Relaxed structures: R-3m RbTmS2(0001) on P-3m1 MgAl2C2(0001)

6 cells of RbTmS2(0001) on 8 of MgAl2C2(0001), with [1-100] along [11-20]; the film is strained by −2.4% and −2.4% in the plane and +1.5% along its normal. The learned potential PET-MAD placed the film on the substrate, for up to three pairs of terminations. DFT then relaxed up to 6 Å on each side of the interface, with the rest of the substrate held and the rest of the film rigid, and the same atoms of each slab alone.

The interface (64 Al, 64 C, 32 Mg, 18 Rb, 36 S and 18 Tm atoms), relaxed in r2SCAN+rVV10:
232
Lattice="6.7324 0 0 0 11.6609 0 0 0 61.44" pbc="T T F"
Al 1.682 0.975 6.52
Al 5.049 0.975 6.52
Al 3.366 3.891 6.52
Al 6.732 3.891 6.52
Al 1.682 6.806 6.52
Al 5.049 6.806 6.52
Al 3.366 9.721 6.52
Al 6.732 9.721 6.52
C 0 1.946 6.951
C 3.366 1.946 6.951
C 1.683 4.861 6.951
C 5.049 4.861 6.951
C 0 7.776 6.951
C 3.366 7.776 6.951
C 1.683 10.692 6.951
C 5.049 10.692 6.951
Mg 0.001 0.004 8.537
Mg 3.367 0.004 8.537
Mg 1.684 2.919 8.537
Mg 5.05 2.919 8.537
Mg 0.001 5.834 8.537
Mg 3.367 5.834 8.537
Mg 1.684 8.75 8.537
Mg 5.05 8.75 8.537
C 1.684 0.973 10.093
C 5.05 0.973 10.093
C 0.001 3.888 10.093
C 3.367 3.888 10.093
C 1.684 6.803 10.093
C 5.05 6.803 10.093
C 0.001 9.719 10.093
C 3.367 9.719 10.093
Al -0.001 1.945 10.554
Al 3.366 1.945 10.554
Al 1.683 4.86 10.554
Al 5.049 4.86 10.554
Al -0.001 7.775 10.554
Al 3.366 7.775 10.554
Al 1.683 10.69 10.554
Al 5.049 10.69 10.554
Al 1.683 0.972 12.286
Al 5.049 0.972 12.286
Al 0 3.887 12.286
Al 3.366 3.887 12.286
Al 1.683 6.802 12.286
Al 5.049 6.802 12.286
Al 0 9.717 12.286
Al 3.366 9.717 12.286
C 0 1.944 12.75
C 3.366 1.944 12.75
C 1.683 4.859 12.75
C 5.049 4.859 12.75
C 0 7.774 12.75
C 3.366 7.774 12.75
C 1.683 10.689 12.75
C 5.049 10.689 12.75
Mg 0 0 14.304
Mg 3.366 0 14.304
Mg 1.683 2.915 14.304
Mg 5.049 2.915 14.304
Mg 0 5.83 14.304
Mg 3.366 5.83 14.304
Mg 1.683 8.746 14.304
Mg 5.049 8.746 14.304
C 1.683 0.972 15.857
C 5.049 0.972 15.857
C 0 3.887 15.857
C 3.366 3.887 15.857
C 1.683 6.802 15.857
C 5.049 6.802 15.857
C 0 9.717 15.857
C 3.366 9.717 15.857
Al 0 1.944 16.322
Al 3.366 1.944 16.322
Al 1.683 4.859 16.322
Al 5.049 4.859 16.322
Al 0 7.774 16.322
Al 3.366 7.774 16.322
Al 1.683 10.689 16.322
Al 5.049 10.689 16.322
Al 1.683 0.972 18.046
Al 5.049 0.972 18.046
Al 0 3.887 18.046
Al 3.366 3.887 18.046
Al 1.683 6.802 18.046
Al 5.049 6.802 18.046
Al 0 9.717 18.046
Al 3.366 9.717 18.046
C 0 1.944 18.511
C 3.366 1.944 18.511
C 1.683 4.859 18.511
C 5.049 4.859 18.511
C 0 7.774 18.511
C 3.366 7.774 18.511
C 1.683 10.689 18.511
C 5.049 10.689 18.511
Mg 0 0 20.064
Mg 3.366 0 20.064
Mg 1.683 2.915 20.064
Mg 5.049 2.915 20.064
Mg 0 5.83 20.064
Mg 3.366 5.83 20.064
Mg 1.683 8.746 20.064
Mg 5.049 8.746 20.064
C 1.683 0.972 21.618
C 5.049 0.972 21.618
C 0 3.887 21.618
C 3.366 3.887 21.618
C 1.683 6.802 21.618
C 5.049 6.802 21.618
C 0 9.717 21.618
C 3.366 9.717 21.618
Al 0 1.944 22.082
Al 3.366 1.944 22.082
Al 1.683 4.859 22.082
Al 5.049 4.859 22.082
Al 0 7.774 22.082
Al 3.366 7.774 22.082
Al 1.683 10.689 22.082
Al 5.049 10.689 22.082
Al 1.683 0.972 23.818
Al 5.05 0.972 23.818
Al 0 3.887 23.82
Al 3.366 3.887 23.819
Al 1.683 6.802 23.817
Al 5.049 6.802 23.819
Al 0 9.718 23.819
Al 3.367 9.718 23.818
C 0 1.943 24.283
C 3.367 1.943 24.281
C 1.683 4.859 24.281
C 5.05 4.859 24.283
C 0 7.774 24.282
C 3.366 7.774 24.28
C 1.683 10.689 24.28
C 5.049 10.69 24.282
Mg 0.005 0.002 25.849
Mg 3.363 0 25.846
Mg 0.006 5.832 25.85
Mg 3.36 5.829 25.848
Mg 1.687 8.744 25.845
Mg 5.046 8.747 25.849
Mg 1.688 2.912 25.852
Mg 5.046 2.914 25.851
C 1.684 0.969 27.422
C 5.049 0.972 27.443
C 0.001 3.887 27.447
C 3.366 3.884 27.424
C 1.684 6.8 27.419
C 5.05 6.804 27.447
C 0.002 9.719 27.435
C 3.368 9.715 27.418
Al 0.004 1.94 27.862
Al 3.363 1.942 27.864
Al 1.688 4.86 27.864
Al 5.045 4.857 27.855
Al 0.006 7.775 27.855
Al 3.362 7.775 27.858
Al 1.69 10.688 27.855
Al 5.047 10.686 27.854
Rb 5.781 3.657 32.165
Rb 5.788 7.548 32.174
Rb 5.755 11.434 32.184
S 0.177 1.713 34.258
S 3.534 3.655 34.256
S 0.18 5.6 34.255
S 3.534 7.545 34.255
S 0.178 9.49 34.26
S 3.528 11.431 34.266
Tm 1.313 3.657 35.737
Tm 4.644 5.6 35.745
Tm 1.313 7.544 35.737
Tm 1.31 11.431 35.742
Tm 4.643 1.714 35.75
Tm 4.643 9.486 35.75
S 2.407 1.715 37.242
S 5.792 3.658 37.235
S 2.409 5.6 37.239
S 5.792 7.542 37.235
S 2.407 9.486 37.242
S 5.789 11.431 37.238
Rb 0.172 1.713 39.601
Rb 3.539 3.657 39.601
Rb 0.172 5.6 39.601
Rb 3.539 7.544 39.601
Rb 0.172 9.487 39.601
Rb 3.539 11.431 39.601
S 4.66 1.714 41.964
S 1.294 3.657 41.964
S 4.66 5.601 41.964
S 1.294 7.544 41.964
S 4.66 9.488 41.964
S 1.294 11.431 41.964
Tm 2.417 1.714 43.461
Tm 5.784 3.657 43.461
Tm 2.417 5.601 43.461
Tm 5.784 7.544 43.461
Tm 2.417 9.488 43.461
Tm 5.784 11.431 43.461
S 0.172 1.714 44.958
S 3.539 3.657 44.958
S 0.172 5.601 44.958
S 3.539 7.544 44.958
S 0.172 9.488 44.958
S 3.539 11.431 44.958
Rb 4.661 1.713 47.32
Rb 1.294 3.657 47.32
Rb 4.661 5.6 47.32
Rb 1.294 7.544 47.32
Rb 4.661 9.487 47.32
Rb 1.294 11.431 47.32
S 2.423 1.714 49.651
S 5.773 3.658 49.657
S 2.423 5.601 49.651
S 5.773 7.545 49.657
S 2.423 9.488 49.651
S 5.773 11.432 49.657
Tm 0.185 1.711 51.197
Tm 3.521 3.653 51.208
Tm 0.185 5.598 51.197
Tm 3.521 7.54 51.208
Tm 0.185 9.485 51.197
Tm 3.521 11.427 51.208
S 4.652 1.712 52.734
S 1.302 3.657 52.731
S 4.652 5.599 52.734
S 1.302 7.544 52.731
S 4.652 9.486 52.734
S 1.302 11.431 52.731
Rb 5.791 3.654 54.827
Rb 5.791 7.541 54.827
Rb 5.791 11.428 54.827

The strained slab of R-3m RbTmS2(0001) alone (18 Rb, 36 S and 18 Tm atoms), relaxed in r2SCAN+rVV10:
72
Lattice="6.7324 0 0 0 11.6609 0 0 0 35.84" pbc="T T F"
Rb 5.776 3.658 6.672
Rb 5.776 7.545 6.672
Rb 5.776 11.432 6.672
S 0.182 1.714 8.715
S 3.527 3.658 8.712
S 0.182 5.601 8.715
S 3.527 7.545 8.712
S 0.182 9.488 8.715
S 3.527 11.432 8.712
Tm 4.641 1.714 10.206
Tm 1.313 3.658 10.201
Tm 4.641 5.601 10.206
Tm 1.313 7.545 10.201
Tm 4.641 9.488 10.206
Tm 1.313 11.432 10.201
S 2.409 1.714 11.697
S 5.789 3.658 11.689
S 2.409 5.601 11.697
S 5.789 7.545 11.689
S 2.409 9.489 11.697
S 5.789 11.432 11.689
Rb 0.172 1.714 14.062
Rb 3.538 3.658 14.062
Rb 0.172 5.601 14.062
Rb 3.538 7.545 14.062
Rb 0.172 9.488 14.062
Rb 3.538 11.432 14.062
S 4.66 1.715 16.425
S 1.294 3.658 16.425
S 4.66 5.602 16.425
S 1.294 7.545 16.425
S 4.66 9.489 16.425
S 1.294 11.432 16.425
Tm 2.417 1.715 17.922
Tm 5.784 3.658 17.922
Tm 2.417 5.602 17.922
Tm 5.784 7.545 17.922
Tm 2.417 9.489 17.922
Tm 5.784 11.432 17.922
S 0.172 1.715 19.419
S 3.538 3.658 19.419
S 0.172 5.602 19.419
S 3.538 7.545 19.419
S 0.172 9.489 19.419
S 3.538 11.432 19.419
Rb 4.66 1.714 21.781
Rb 1.294 3.658 21.781
Rb 4.66 5.601 21.781
Rb 1.294 7.545 21.781
Rb 4.66 9.488 21.781
Rb 1.294 11.432 21.781
S 2.422 1.715 24.112
S 5.772 3.659 24.118
S 2.422 5.602 24.112
S 5.772 7.546 24.118
S 2.422 9.489 24.112
S 5.772 11.433 24.118
Tm 0.185 1.712 25.657
Tm 3.521 3.654 25.668
Tm 0.185 5.599 25.657
Tm 3.521 7.541 25.668
Tm 0.185 9.486 25.657
Tm 3.521 11.428 25.668
S 4.652 1.714 27.195
S 1.302 3.658 27.192
S 4.652 5.601 27.195
S 1.302 7.545 27.192
S 4.652 9.488 27.195
S 1.302 11.432 27.192
Rb 5.791 3.655 29.288
Rb 5.791 7.542 29.288
Rb 5.791 11.429 29.288
